Relaxed structures from a DFT study of these cases:
- tetrakis(dimethylamido)hafnium adsorbed on a full inhibitor layer of (dimethylamino)trimethylsilane (bound by SiMe3(NMe2) + H* → SiC3H9* + C2H7N; 2.7 per nm²) on amorphous MoO3 with 4.1 OH per nm² (a model of molybdenum's native oxide)
- the reaction Hf(NMe2)4 → Hf(NMe2)3* + NMe2* (Hf(NMe2)4 = tetrakis(dimethylamido)hafnium) at a full inhibitor layer of (dimethylamino)trimethylsilane (bound by SiMe3(NMe2) + H* → SiC3H9* + C2H7N; 2.7 per nm²) on amorphous MoO3 with 4.1 OH per nm² (a model of molybdenum's native oxide)
- the reaction O-H* + Hf(NMe2)4 → O-Hf(NMe2)3* + HNMe2 (Hf(NMe2)4 = tetrakis(dimethylamido)hafnium) at a full inhibitor layer of (dimethylamino)trimethylsilane (bound by SiMe3(NMe2) + H* → SiC3H9* + C2H7N; 2.7 per nm²) on amorphous MoO3 with 4.1 OH per nm² (a model of molybdenum's native oxide)
- the reaction O-[C3H9Si]* + Hf(NMe2)4 → O-Hf(NMe2)3* + [C3H9Si]NMe2 (Hf(NMe2)4 = tetrakis(dimethylamido)hafnium) at a full inhibitor layer of (dimethylamino)trimethylsilane (bound by SiMe3(NMe2) + H* → SiC3H9* + C2H7N; 2.7 per nm²) on amorphous MoO3 with 4.1 OH per nm² (a model of molybdenum's native oxide)
- tetrakis(dimethylamido)hafnium adsorbed on a full inhibitor layer of (dimethylamino)trimethylsilane (bound by SiMe3(NMe2) + H* → SiC3H9* + C2H7N; 2.7 per nm²), less one molecule per cell, on amorphous MoO3 with 4.1 OH per nm² (a model of molybdenum's native oxide)
- the reaction O-H* + Hf(NMe2)4 → O-Hf(NMe2)3* + HNMe2 (Hf(NMe2)4 = tetrakis(dimethylamido)hafnium) at a full inhibitor layer of (dimethylamino)trimethylsilane (bound by SiMe3(NMe2) + H* → SiC3H9* + C2H7N; 2.7 per nm²), less one molecule per cell, on amorphous MoO3 with 4.1 OH per nm² (a model of molybdenum's native oxide)
- the reaction Hf(NMe2)4 → Hf(NMe2)3* + NMe2* (Hf(NMe2)4 = tetrakis(dimethylamido)hafnium) at a full inhibitor layer of (dimethylamino)trimethylsilane (bound by SiMe3(NMe2) + H* → SiC3H9* + C2H7N; 2.7 per nm²), less one molecule per cell, on amorphous MoO3 with 4.1 OH per nm² (a model of molybdenum's native oxide)
- the reaction O-[C3H9Si]* + Hf(NMe2)4 → O-Hf(NMe2)3* + [C3H9Si]NMe2 (Hf(NMe2)4 = tetrakis(dimethylamido)hafnium) at a full inhibitor layer of (dimethylamino)trimethylsilane (bound by SiMe3(NMe2) + H* → SiC3H9* + C2H7N; 2.7 per nm²), less one molecule per cell, on amorphous MoO3 with 4.1 OH per nm² (a model of molybdenum's native oxide)

They can include metastable forms and reference structures, such as a clean host or a free molecule. Learned potentials proposed many of the starting structures, and made any amorphous part.

A slab (C20H62HfMo24N4O75Si4), relaxed in r2SCAN+rVV10 with the first 43 atoms held:
190
Lattice="13 0 0 -6.5 11.2583 0 0 0 32.5" pbc="T T F"
O -2.151 4.494 6
O -0.95 9.185 7.229
O 8.567 1.091 7.396
Mo -2.117 4.834 7.626
O -1.539 6.527 7.747
O 6.435 5.624 7.984
O 9.152 5.327 8.115
O -0.499 4.087 8.322
O 10.257 3.019 8.43
O 5.813 8.746 8.506
O 2.169 2.164 8.592
O 3.189 4.625 8.637
Mo -1.074 8.255 8.609
O 0.763 7.199 8.722
Mo 8.963 1.84 8.828
O 2.924 8.847 8.979
O 7.749 3.328 9.081
Mo 7.602 5.463 9.164
O -2.623 8.65 9.317
O 4.824 2.537 9.488
Mo 2.947 3.269 9.6
O 0.022 9.267 9.84
O 9.829 0.616 9.915
O -0.38 1.605 9.937
O 7.693 7.056 9.885
Mo 1.635 8.255 9.87
Mo -0.291 3.282 9.985
O -5.095 9.765 10.029
O 7.378 1.193 10.089
Mo 6.277 8.704 10.109
O -2.503 11.09 10.23
Mo 6.331 2.698 10.397
O 1.331 3.843 10.587
O 6.424 4.612 10.554
O -1.199 6.78 10.633
O 5.244 7.024 10.683
O 5.21 9.742 10.908
Mo -3.538 9.984 10.949
O 9.081 5.018 10.977
O -1.529 3.874 11.064
O 2.178 7.141 11.236
O 3.85 4.557 11.278
O 2.118 9.838 11.312
O 3.004 2.064 11.446
Mo 9 0.264 11.625
O 9.048 2.453 11.711
Mo 4.907 5.758 11.883
O -2.625 8.652 12.038
O 5.979 2.453 12.053
Mo 9.63 4.046 12.308
Mo -1.501 7.225 12.254
O 7.465 8.25 12.336
O -4.105 10.888 12.35
O 10.309 0.228 12.66
O 0.152 7.68 12.828
O 7.515 0.507 12.859
O 6.113 5.102 13.023
O -2.186 5.775 12.953
Mo 2.709 1.68 13.112
O 0.78 1.898 13.065
O 3.924 6.693 13.086
Mo 1.979 6.996 13.199
O 4.519 0.832 13.543
O 11.06 3.112 13.508
O 8.539 4.401 13.609
O 1.516 5.467 13.715
O 3.159 3.086 13.919
Mo 6.235 1.167 13.984
Mo 7.212 8.411 14.042
O 5.898 9.576 14.246
Mo -0.594 2.246 14.279
O 2.156 8.047 14.557
O 6.533 2.833 14.657
O 6.856 6.819 14.717
O -1.839 7.901 14.728
O 2.181 0.674 14.918
Mo 6.623 4.765 14.929
H 2.819 9.355 14.922
O -4.391 9.034 14.997
O 11.812 0.793 15.095
O 3.33 10.197 15.176
O 6.483 0.201 15.337
O 0.062 3.231 15.477
O 5.112 4.905 15.641
H 0.077 6.557 15.624
Mo 4.942 10.161 16.003
O -2.531 10.272 15.963
Mo -2.574 8.411 16.178
H 2.62 3.715 16.31
O 7.718 4.879 16.256
H 1.541 6.016 16.424
Mo -4.317 10.948 16.372
O 5.062 8.555 16.48
O -6.043 10.61 16.533
H 9.099 1.663 16.599
C 0.495 6.269 16.59
O -3.597 6.923 16.635
H 1.198 9.622 16.63
H 5.26 2.232 16.705
O 10.172 3.952 16.696
H -0.032 5.369 16.913
C 2.562 3.773 17.398
O -1.295 8.22 17.448
O 2.54 0.944 17.631
C 8.867 1.463 17.648
H -0.792 2.351 17.605
Mo 9.509 5.228 17.589
C 1.351 9.126 17.589
O 4.512 10.949 17.585
H 8.126 0.663 17.679
H 1.511 3.86 17.677
H 3.083 4.684 17.705
H 2.406 8.85 17.676
O -3.983 9.379 17.677
C 5.135 2.159 17.786
Si 0.27 7.636 17.8
H 4.799 6.237 17.902
H 6.535 6.496 17.96
H 5.589 1.22 18.108
H 8.418 2.372 18.051
Si 3.343 2.326 18.222
H 5.692 2.99 18.233
H 1.125 9.846 18.381
Si 10.418 0.945 18.525
C 5.62 6.578 18.549
C -1.207 2.196 18.604
O -2.196 5.68 18.638
H 5.437 7.647 18.748
O 8.307 4.677 18.869
H -1.528 3.174 18.963
H -0.413 1.828 19.259
Si -4.064 9.462 19.328
H 6.565 10.102 19.359
H -2.086 10.982 19.442
H 1.068 0.277 19.59
C 0.392 7.092 19.576
H 7.782 7.337 19.555
H 3.618 5.405 19.835
N 5.694 5.814 19.774
H -0.195 6.194 19.762
H 1.446 6.874 19.784
H -3.443 7.136 19.751
C -5.533 10.482 19.847
H -1.68 9.331 19.888
H 7.549 2.051 19.972
C -4.307 7.752 19.998
C -2.44 10.108 19.989
H 2.89 10.554 20.043
C 3.039 2.359 20.057
C 10.117 0.102 20.166
H 2.001 2.621 20.279
H 0.082 7.874 20.274
H -2.891 5.166 20.378
C 4.413 5.855 20.45
H 3.267 1.413 20.548
H 3.679 3.128 20.497
H 4.551 10.919 20.521
H 6.031 1.416 20.604
H 9.625 2.896 20.59
Hf 7.326 4.989 20.71
H 4.099 6.891 20.661
H 9.745 0.767 20.945
C 6.957 1.941 20.883
H -5.675 10.404 20.929
H -2.513 10.374 21.047
H -4.432 7.789 21.081
N 9.705 4.873 21.273
C 10.039 3.45 21.43
H 4.447 5.322 21.403
N 6.673 3.225 21.493
H -1.878 3.282 21.458
H 6.092 7.785 21.515
H 7.508 1.279 21.569
H -1.534 5.605 22.205
H -2.927 6.711 22.236
C -2.623 5.669 22.31
H 4.908 2.5 22.399
H 9.593 3.069 22.35
N 7.028 6.137 22.416
C 6.413 7.443 22.499
C 5.826 3.046 22.656
H 7.105 8.198 22.911
H 5.542 4.007 23.083
H 5.532 7.435 23.161
H -2.898 5.296 23.294
H 6.336 2.462 23.439
H 7.911 4.72 23.7
C 7.461 5.716 23.731
H 8.195 6.409 24.175
H 6.615 5.666 24.435

A slab (C18H55HfMo24N3O75Si4), relaxed in r2SCAN+rVV10 with the first 43 atoms held:
180
Lattice="13 0 0 -6.5 11.2583 0 0 0 32.5" pbc="T T F"
O -2.151 4.494 6
O -0.95 9.185 7.229
O 8.567 1.091 7.396
Mo -2.117 4.834 7.626
O -1.539 6.527 7.747
O 6.435 5.624 7.984
O 9.152 5.327 8.115
O -0.499 4.087 8.322
O 10.257 3.019 8.43
O 5.813 8.746 8.506
O 2.169 2.164 8.592
O 3.189 4.625 8.637
Mo -1.074 8.255 8.609
O 0.763 7.199 8.722
Mo 8.963 1.84 8.828
O 2.924 8.847 8.979
O 7.749 3.328 9.081
Mo 7.602 5.463 9.164
O -2.623 8.65 9.317
O 4.824 2.537 9.488
Mo 2.947 3.269 9.6
O 0.022 9.267 9.84
O 9.829 0.616 9.915
O -0.38 1.605 9.937
O 7.693 7.056 9.885
Mo 1.635 8.255 9.87
Mo -0.291 3.282 9.985
O -5.095 9.765 10.029
O 7.378 1.193 10.089
Mo 6.277 8.704 10.109
O -2.503 11.09 10.23
Mo 6.331 2.698 10.397
O 1.331 3.843 10.587
O 6.424 4.612 10.554
O -1.199 6.78 10.633
O 5.244 7.024 10.683
O 5.21 9.742 10.908
Mo -3.538 9.984 10.949
O 9.081 5.018 10.977
O -1.529 3.874 11.064
O 2.178 7.141 11.236
O 3.85 4.557 11.278
O 2.118 9.838 11.312
O 3.005 2.069 11.45
Mo 8.996 0.264 11.623
O 9.039 2.455 11.707
Mo 4.91 5.757 11.883
O -2.642 8.641 12.029
O 5.975 2.454 12.053
Mo 9.634 4.042 12.305
Mo -1.499 7.227 12.254
O 7.409 8.256 12.33
O -4.103 10.884 12.355
O 10.297 0.23 12.67
O 7.5 0.502 12.847
O 0.158 7.689 12.814
O 0.766 1.862 13.04
O 6.117 5.103 13.029
O -2.176 5.774 12.957
Mo 2.69 1.675 13.109
O 3.929 6.694 13.084
Mo 1.985 7.019 13.197
O 11.055 3.086 13.49
O 4.509 0.841 13.552
O 8.549 4.406 13.612
O 1.521 5.503 13.749
O 3.119 3.075 13.938
Mo 6.229 1.163 13.978
Mo 7.199 8.402 14.044
Mo -0.596 2.229 14.27
O 5.853 9.513 14.312
O 2.168 8.102 14.53
O 6.558 2.829 14.652
O 6.893 6.805 14.727
O -1.812 7.96 14.675
O 2.148 0.684 14.939
Mo 6.643 4.753 14.923
H 2.834 9.373 14.94
O -4.382 9.047 14.951
O 11.823 0.799 15.129
O 3.349 10.203 15.235
O 6.479 0.182 15.32
O 0.094 3.248 15.422
O 5.132 4.907 15.633
H 0.203 6.641 15.69
O -2.55 10.313 15.962
Mo -2.566 8.439 16.128
Mo 4.948 10.139 16.085
H 9.357 1.699 16.188
O 10.364 4.071 16.349
O 7.741 4.87 16.26
H 4.713 2.412 16.363
Mo -4.343 10.937 16.375
H 1.696 6.233 16.515
O -3.561 6.918 16.535
O -6.064 10.553 16.527
H 2.279 3.842 16.596
O 5.02 8.551 16.628
H 1.226 9.692 16.61
C 0.628 6.392 16.664
H 0.172 5.456 16.983
H 8.318 0.642 17.138
C 8.975 1.51 17.195
C 4.891 2.199 17.421
Mo 9.663 5.192 17.397
O -1.299 8.262 17.403
H 5.378 1.226 17.496
H 8.388 2.377 17.494
H -0.832 2.655 17.472
O -4.001 9.33 17.616
C 1.292 9.295 17.623
O 4.539 10.999 17.638
O 2.417 0.909 17.679
C 2.303 3.763 17.684
H 5.57 2.973 17.789
Si 0.275 7.762 17.843
H 2.343 9.095 17.853
H 1.275 3.758 18.049
H 6.114 6.107 18.038
H 2.796 4.659 18.073
Si 3.239 2.285 18.25
Si 10.394 1.135 18.333
H 0.937 10.067 18.312
C -1.196 2.337 18.449
O -2.049 5.672 18.407
H 4.397 5.994 18.371
O 8.58 4.345 18.68
C 5.368 6.225 18.828
H 7.793 7.041 18.939
H -0.38 1.843 18.985
H -1.47 3.234 19.01
H 7.057 1.431 19.119
H 5.348 7.287 19.117
Si -4.211 9.235 19.259
H 6.414 9.925 19.294
H -2.17 10.618 19.525
H 0.952 0.066 19.575
C 0.332 7.279 19.638
C 8.447 7.468 19.701
H 1.289 6.775 19.816
H -3.632 6.887 19.771
C -5.673 10.263 19.791
H -0.467 6.585 19.898
N 5.646 5.358 19.959
H -1.898 8.958 20.038
H 2.791 10.977 20.045
C 9.931 0.603 20.057
H 5.615 1.025 20.061
C 6.676 1.293 20.133
C 3.215 2.158 20.107
C -2.616 9.779 20.063
Hf 7.379 4.339 20.256
H 0.294 8.148 20.298
H 3.317 1.135 20.466
H 2.276 2.562 20.495
H 4.036 2.746 20.524
H 3.613 5.137 20.517
H 7.195 0.426 20.565
H 10.843 0.354 20.605
H 9.408 1.393 20.604
H 7.926 7.401 20.657
N 6.88 2.476 20.941
C 4.587 5.416 20.945
H -5.817 10.152 20.87
H -2.753 10.076 21.106
H 10.031 4.229 21.18
H 4.478 6.43 21.361
H 4.787 4.734 21.778
N 8.252 5.095 21.911
C 9.678 4.857 22.009
H -2.747 5.795 21.964
C 6.545 2.209 22.327
H 5.491 1.908 22.44
H 7.158 1.389 22.733
H 6.69 6.13 22.841
H 6.717 3.092 22.945
H 9.945 4.344 22.944
C 7.762 5.952 22.958
H 8.266 6.932 22.953
H 7.925 5.514 23.954

A slab (C20H62HfMo24N4O75Si4), relaxed in r2SCAN+rVV10 with the first 43 atoms held:
190
Lattice="13 0 0 -6.5 11.2583 0 0 0 32.5" pbc="T T F"
O -2.151 4.494 6
O -0.95 9.185 7.229
O 8.567 1.091 7.396
Mo -2.117 4.834 7.626
O -1.539 6.527 7.747
O 6.435 5.624 7.984
O 9.152 5.327 8.115
O -0.499 4.087 8.322
O 10.257 3.019 8.43
O 5.813 8.746 8.506
O 2.169 2.164 8.592
O 3.189 4.625 8.637
Mo -1.074 8.255 8.609
O 0.763 7.199 8.722
Mo 8.963 1.84 8.828
O 2.924 8.847 8.979
O 7.749 3.328 9.081
Mo 7.602 5.463 9.164
O -2.623 8.65 9.317
O 4.824 2.537 9.488
Mo 2.947 3.269 9.6
O 0.022 9.267 9.84
O 9.829 0.616 9.915
O -0.38 1.605 9.937
O 7.693 7.056 9.885
Mo 1.635 8.255 9.87
Mo -0.291 3.282 9.985
O -5.095 9.765 10.029
O 7.378 1.193 10.089
Mo 6.277 8.704 10.109
O -2.503 11.09 10.23
Mo 6.331 2.698 10.397
O 1.331 3.843 10.587
O 6.424 4.612 10.554
O -1.199 6.78 10.633
O 5.244 7.024 10.683
O 5.21 9.742 10.908
Mo -3.538 9.984 10.949
O 9.081 5.018 10.977
O -1.529 3.874 11.064
O 2.178 7.141 11.236
O 3.85 4.557 11.278
O 2.118 9.838 11.312
O 3.045 2.05 11.412
Mo 9.003 0.255 11.621
O 9.036 2.461 11.706
Mo 4.896 5.776 11.888
O 5.969 2.442 12.048
O -2.668 8.624 12.044
Mo 9.647 4.038 12.294
Mo -1.508 7.225 12.254
O -4.098 10.91 12.336
O 7.326 8.389 12.525
O 10.289 0.216 12.684
O 7.497 0.461 12.826
O 0.125 7.736 12.827
O 0.858 2.072 12.996
O 6.209 5.197 12.954
O -2.156 5.756 12.956
Mo 2.756 1.705 13.087
O 3.93 6.711 13.093
Mo 2.024 7.253 13.22
O 11.029 3.067 13.491
O 4.522 0.79 13.554
O 8.585 4.4 13.643
O 3.278 3.108 13.856
Mo 6.247 1.103 13.979
Mo -0.516 2.332 14.228
O 1.596 5.94 14.187
O 2.326 8.622 14.193
Mo 7.183 8.385 14.255
O 6.631 2.773 14.583
O 5.775 9.318 14.731
Mo 6.703 4.699 14.822
O 7.038 6.709 14.821
O 2.13 0.733 14.88
O -1.966 7.863 14.859
O 12.102 0.808 14.986
H 3.036 9.828 15.013
O -4.433 9.068 15.191
O 6.514 0.159 15.342
O 5.112 4.813 15.334
O -0.008 3.383 15.447
O 3.499 10.557 15.502
H 2.762 3.928 15.911
O -2.528 10.369 15.928
H 10.03 4.33 16.248
O 7.607 4.716 16.328
H 1.667 7.202 16.255
Mo -2.573 8.385 16.368
Mo 5.1 10.499 16.397
Mo -4.174 11.047 16.355
H 5.379 2.918 16.692
O -5.936 10.635 16.692
H 1.786 8.876 16.824
O -3.528 7.024 16.935
C 2.571 4.01 16.979
H 5.402 6.614 16.96
H 1.494 4.052 17.128
C 1.7 7.835 17.142
O 9.98 4.332 17.212
H 3.003 4.959 17.313
O 4.867 9.093 17.292
H -0.333 5.325 17.403
O 2.615 1.173 17.498
H 5.394 1.361 17.498
H 8.526 1.858 17.507
O -1.11 8.332 17.466
O 11.241 0.53 17.636
C 5.138 2.413 17.625
H 8.273 0.12 17.692
H 5.573 5.008 17.7
H 2.609 7.586 17.697
C 5.672 6.075 17.873
O -3.695 9.621 17.9
Si 3.324 2.647 17.965
H 7.085 8.486 17.998
Mo 8.608 5.3 18.132
C 8.555 1.034 18.223
Si 0.213 7.587 18.211
N 6.999 6.402 18.331
H 5.795 2.821 18.396
C -0.266 5.805 18.382
H 4.954 6.384 18.643
C 7.093 7.761 18.815
H -1.115 10.716 18.796
H -1.241 5.71 18.861
Si 10.244 0.844 18.961
H 7.805 1.236 18.989
H 0.468 5.257 18.979
H 10.981 3.193 19.087
O 7.943 3.923 19.092
H 8.008 7.887 19.376
H 1.254 0.448 19.504
H 4.571 0.827 19.533
O 9.493 5.893 19.519
H 6.231 7.97 19.461
H 3.627 9.69 19.506
Si -3.388 10.019 19.487
C -1.801 11.011 19.594
H 0.787 9.463 19.721
C 10.998 2.338 19.767
C 2.869 2.937 19.753
H 1.782 2.897 19.868
C 0.529 8.41 19.853
H -0.959 2.129 20.023
H 3.182 3.952 20.02
C 3.836 10.605 20.066
H -2.388 7.838 20.231
C -4.895 10.906 20.156
H 1.392 7.917 20.311
H -5.711 10.186 20.271
H 3.311 2.248 20.472
H 5.523 4.491 20.528
H 4.822 10.507 20.526
H -1.307 10.797 20.545
H -0.304 8.345 20.552
C -3.062 8.584 20.647
H 6.359 2.383 20.707
H 10.478 2.586 20.698
H -1.417 5.486 20.942
H 4.961 6.132 20.855
H 3.096 10.678 20.867
H -3.946 8.054 20.996
H 1.808 0.073 21.143
Hf 8.439 4.517 21.069
H 7.157 0.889 21.195
C 5.521 5.284 21.281
C 6.906 1.909 21.527
H -2.577 9.018 21.528
N 6.869 5.675 21.628
N 8.093 2.66 21.876
C -1.637 5.482 22.007
H 6.421 7.698 22.02
H 4.953 4.924 22.153
N 9.996 5.087 22.241
H 6.212 1.808 22.377
H -1.437 6.49 22.4
H 9.123 0.937 22.534
H -0.932 4.795 22.5
C 6.88 6.822 22.507
H 7.9 7.092 22.782
C 8.864 1.951 22.873
H 9.796 2.475 23.091
H 6.314 6.634 23.433
C 9.667 5.106 23.655
H 8.309 1.836 23.818
H 8.633 4.782 23.824
H -3.227 6.116 24.077
H 10.317 4.436 24.236

A slab (C12H38Mo24O75Si4), relaxed in r2SCAN+rVV10 with the first 43 atoms held:
153
Lattice="13 0 0 -6.5 11.2583 0 0 0 27.5" pbc="T T F"
O -2.151 4.494 6
O -0.95 9.185 7.229
O 8.567 1.091 7.396
Mo -2.117 4.834 7.626
O -1.539 6.527 7.747
O 6.435 5.624 7.984
O 9.152 5.327 8.115
O -0.499 4.087 8.322
O 10.257 3.019 8.43
O 5.813 8.746 8.506
O 2.169 2.164 8.592
O 3.189 4.625 8.637
Mo -1.074 8.255 8.609
O 0.763 7.199 8.722
Mo 8.963 1.84 8.828
O 2.924 8.847 8.979
O 7.749 3.328 9.081
Mo 7.602 5.463 9.164
O -2.623 8.65 9.317
O 4.824 2.537 9.488
Mo 2.947 3.269 9.6
O 0.022 9.267 9.84
O 9.829 0.616 9.915
O -0.38 1.605 9.937
O 7.693 7.056 9.885
Mo 1.635 8.255 9.87
Mo -0.291 3.282 9.985
O -5.095 9.765 10.029
O 7.378 1.193 10.089
Mo 6.277 8.704 10.109
O -2.503 11.09 10.23
Mo 6.331 2.698 10.397
O 1.331 3.843 10.587
O 6.424 4.612 10.554
O -1.199 6.78 10.633
O 5.244 7.024 10.683
O 5.21 9.742 10.907
Mo -3.538 9.984 10.949
O 9.081 5.018 10.977
O -1.529 3.874 11.064
O 2.178 7.141 11.236
O 3.85 4.557 11.278
O 2.118 9.838 11.312
O 3.026 2.074 11.471
Mo 9.003 0.257 11.627
O 9.047 2.454 11.702
Mo 4.914 5.755 11.89
O -2.701 8.596 11.989
O 5.978 2.452 12.053
Mo 9.663 4.035 12.279
Mo -1.498 7.238 12.258
O 7.229 8.283 12.359
O -4.09 10.891 12.356
O 10.296 0.211 12.681
O 7.509 0.5 12.848
O 0.169 7.752 12.752
O 0.797 1.91 13.04
O -2.131 5.761 12.958
Mo 2.725 1.674 13.133
O 6.085 5.07 13.091
O 3.935 6.704 13.07
Mo 2.01 7.214 13.199
O 11.099 3.059 13.438
O 4.527 0.844 13.591
O 8.602 4.417 13.607
Mo 6.258 1.164 13.998
O 3.142 3.085 13.953
O 1.561 5.853 14.082
Mo 7.11 8.403 14.087
O 2.292 8.548 14.238
Mo -0.541 2.284 14.271
O -1.79 8.066 14.485
O 5.734 9.418 14.511
O 6.607 2.835 14.639
O 6.966 6.756 14.775
O -4.434 9.102 14.837
Mo 6.749 4.764 14.93
H 2.885 9.773 14.948
O 2.123 0.684 14.957
O 11.991 0.836 15.129
O 6.525 0.203 15.348
O 0.13 3.383 15.393
O 3.368 10.526 15.405
H -0.64 4.818 15.848
O 5.337 4.855 15.819
O -2.553 10.285 15.926
Mo -2.491 8.363 16.019
O 10.246 3.277 16.149
O 8.023 4.747 16.176
O -1.259 5.502 16.193
O -3.483 6.88 16.239
H 1.81 7.862 16.242
Mo 4.949 10.327 16.283
Mo -4.292 10.885 16.361
H 2.569 3.696 16.563
Mo 10.019 4.891 16.645
O -6.044 10.513 16.6
H 5.195 2.241 16.706
H 1.333 6.223 16.705
O 4.798 8.775 16.902
C 1.58 7.214 17.086
O -1.159 8.177 17.223
H 6.601 7.279 17.415
H 8.773 1.831 17.488
O -3.962 9.163 17.48
O 11.092 0.082 17.748
O 2.533 0.821 17.683
C 2.564 3.689 17.656
H 2.491 7.133 17.687
C 5.122 2.005 17.769
H -0.82 2.87 17.833
H 5.527 1.003 17.92
H 0.847 10.276 17.869
H 1.532 3.803 17.992
H 3.136 4.562 17.986
Si 0.243 7.914 18.141
Si 3.361 2.16 18.324
H 5.759 2.719 18.299
O 9.976 4.866 18.339
H 7.626 6.166 18.328
C 7.1 7.121 18.371
C 8.956 1.755 18.56
C 0.693 9.621 18.732
C -0.937 2.469 18.841
Si -4.744 8.509 18.813
Si 10.696 1.217 18.929
H 8.255 1.031 18.981
H 8.759 2.731 19.009
H -0.002 1.971 19.117
H -0.708 5.868 19.137
H 6.318 7.043 19.132
H 6.441 10.188 19.139
H 1.624 9.594 19.304
H -0.082 10.06 19.364
H -1.105 3.301 19.528
C -0.148 6.727 19.518
H -2.87 7.056 19.494
C -5.668 9.878 19.683
H -5.039 10.758 19.838
H 0.799 6.353 19.919
C -3.405 7.892 19.945
C 3.184 1.991 20.167
H -2.689 8.682 20.185
H -0.715 7.168 20.336
H 3.617 1.055 20.526
H 2.137 2.023 20.477
C 10.726 0.356 20.582
H 3.635 10.696 20.563
H 3.703 2.812 20.669
H 7.015 9.516 20.666
H 11.737 0.107 20.905
H -3.841 7.534 20.881
H 10.283 1.015 21.334

A slab (C20H62HfMo24N4O75Si4), relaxed in r2SCAN+rVV10 with the first 43 atoms held:
190
Lattice="13 0 0 -6.5 11.2583 0 0 0 32.5" pbc="T T F"
O -2.151 4.494 6
O -0.95 9.185 7.229
O 8.567 1.091 7.396
Mo -2.117 4.834 7.626
O -1.539 6.527 7.747
O 6.435 5.624 7.984
O 9.152 5.327 8.115
O -0.499 4.087 8.322
O 10.257 3.019 8.43
O 5.813 8.746 8.506
O 2.169 2.164 8.592
O 3.189 4.625 8.637
Mo -1.074 8.255 8.609
O 0.763 7.199 8.722
Mo 8.963 1.84 8.828
O 2.924 8.847 8.979
O 7.749 3.328 9.081
Mo 7.602 5.463 9.164
O -2.623 8.65 9.317
O 4.824 2.537 9.488
Mo 2.947 3.269 9.6
O 0.022 9.267 9.84
O 9.829 0.616 9.915
O -0.38 1.605 9.937
O 7.693 7.056 9.885
Mo 1.635 8.255 9.87
Mo -0.291 3.282 9.985
O -5.095 9.765 10.029
O 7.378 1.193 10.089
Mo 6.277 8.704 10.109
O -2.503 11.09 10.23
Mo 6.331 2.698 10.397
O 1.331 3.843 10.587
O 6.424 4.612 10.554
O -1.199 6.78 10.633
O 5.244 7.024 10.683
O 5.21 9.742 10.908
Mo -3.538 9.984 10.949
O 9.081 5.018 10.977
O -1.529 3.874 11.064
O 2.178 7.141 11.236
O 3.85 4.557 11.278
O 2.118 9.838 11.312
O 2.948 2.043 11.441
Mo 8.985 0.262 11.641
O 9.026 2.468 11.731
Mo 4.926 5.748 11.871
O 5.97 2.464 12.049
O -2.691 8.583 11.973
Mo 9.697 4.037 12.281
Mo -1.47 7.244 12.258
O 7.186 8.259 12.38
O -4.084 10.855 12.375
O 10.275 0.217 12.702
O 0.175 7.778 12.771
O 7.498 0.529 12.857
O -2.004 5.689 12.914
O 6.123 5.032 13.04
O 0.735 1.677 13.142
Mo 2.657 1.659 13.114
O 3.964 6.686 13.07
Mo 2.024 7.14 13.192
O 4.505 0.867 13.528
O 11.113 2.958 13.471
O 8.777 4.487 13.704
O 3.049 3.105 13.881
O 1.542 5.677 13.866
Mo 6.208 1.219 13.974
Mo 6.989 8.428 14.101
Mo -0.64 2.055 14.373
O -1.929 7.886 14.432
O 2.286 8.325 14.401
O 5.698 9.524 14.399
H -1.676 5.275 14.535
O 6.403 2.913 14.625
O 6.673 6.77 14.784
O -4.539 9.101 14.905
O 2.292 0.738 15.015
Mo 6.397 4.843 14.954
H 3.07 9.478 15.332
O 6.455 0.29 15.351
O 11.768 0.712 15.38
O 0.085 3.125 15.448
O -1.769 5.141 15.502
O 4.923 4.93 15.725
H 0.598 6.885 15.679
O -2.525 10.118 15.849
O 9.584 2.902 15.881
Mo -2.772 8.128 15.919
O -3.851 6.745 16
O 3.454 10.08 16.016
Mo 9.619 4.569 16.227
H 2.916 3.48 16.277
O 7.61 4.706 16.26
Mo -4.113 10.893 16.368
H 0.596 5.47 16.701
C 0.888 6.519 16.662
H 1.974 6.595 16.728
Mo 5.164 10.222 16.671
O -5.905 10.766 16.696
O 5.61 8.606 16.856
H 5.694 1.896 17.013
H 0.848 9.634 16.982
O -1.564 7.733 17.203
C 2.733 3.525 17.352
H 1.654 3.476 17.501
O -3.972 9.083 17.473
O 2.908 0.719 17.738
H 3.087 4.5 17.7
H 9.537 2 17.815
H -0.98 3.161 17.863
O 9.977 4.638 17.878
H 4.184 6.941 17.932
Si -0.027 7.545 17.88
C 5.412 2.094 18.047
C 0.556 9.309 17.985
H 3.113 8.315 18.2
H -0.237 1.646 18.346
Si 3.575 2.18 18.289
H 5.862 3.051 18.333
H -0.265 9.96 18.298
O 4.783 10.671 18.359
H 5.866 1.312 18.663
C -0.672 2.572 18.729
C 3.611 7.482 18.697
H 1.404 9.48 18.65
H 9.174 0.66 18.863
C 9.364 1.733 18.861
H 8.028 6.529 18.875
H -0.882 5.674 19.137
H 2.831 6.794 19.065
Si -4.107 8.825 19.094
H 6.517 9.049 19.084
H 8.456 2.25 19.179
H 0.112 3.135 19.24
H -3.25 6.527 19.218
H -5.736 10.669 19.239
C -0.328 6.567 19.441
C 8.808 7.016 19.464
H 5.753 6.283 19.567
C 7.293 9.636 19.583
H -2.545 10.652 19.717
Si 10.854 2.287 19.835
N 4.457 7.934 19.784
H 0.617 6.236 19.879
H -1.753 9.086 19.865
C -2.692 9.616 20.025
C 3.19 2.304 20.109
H 10.218 4.624 20.183
H -0.905 7.073 20.216
H 2.123 2.438 20.287
C 5.173 6.807 20.341
Hf 4.488 9.886 20.411
H 0.437 0.987 20.504
H 3.702 3.184 20.51
H 8.599 6.844 20.524
H 0.62 10.851 20.502
H 0.825 8.61 20.608
H 3.531 1.437 20.678
H 7.177 9.574 20.661
H 8.444 0.701 20.819
H 4.478 6.067 20.773
C 10.473 3.807 20.855
N 2.47 9.903 20.853
H 2.352 7.795 20.998
N 11.379 1.02 21.063
H 5.858 7.13 21.125
H -2.897 9.608 21.1
C 1.538 10.993 21.092
C 1.751 8.681 21.189
C -0.184 1.23 21.361
H 9.618 3.648 21.516
H -1.68 4.128 21.468
H 0.012 2.273 21.645
H 0.107 0.603 22.201
H 1.451 8.678 22.249
N 5.346 9.394 22.248
H 1.236 11.028 22.151
H 9.615 1.238 22.252
C 10.692 1.181 22.371
H -5.616 10.017 22.357
H 3.471 8.531 22.743
H 11.027 2.096 22.871
C 6.631 9.463 22.915
H 10.929 0.324 23.005
H 7.037 8.455 23.105
C 4.461 8.678 23.161
H 4.87 7.686 23.409
H 6.54 9.951 23.898
H 4.345 9.222 24.112
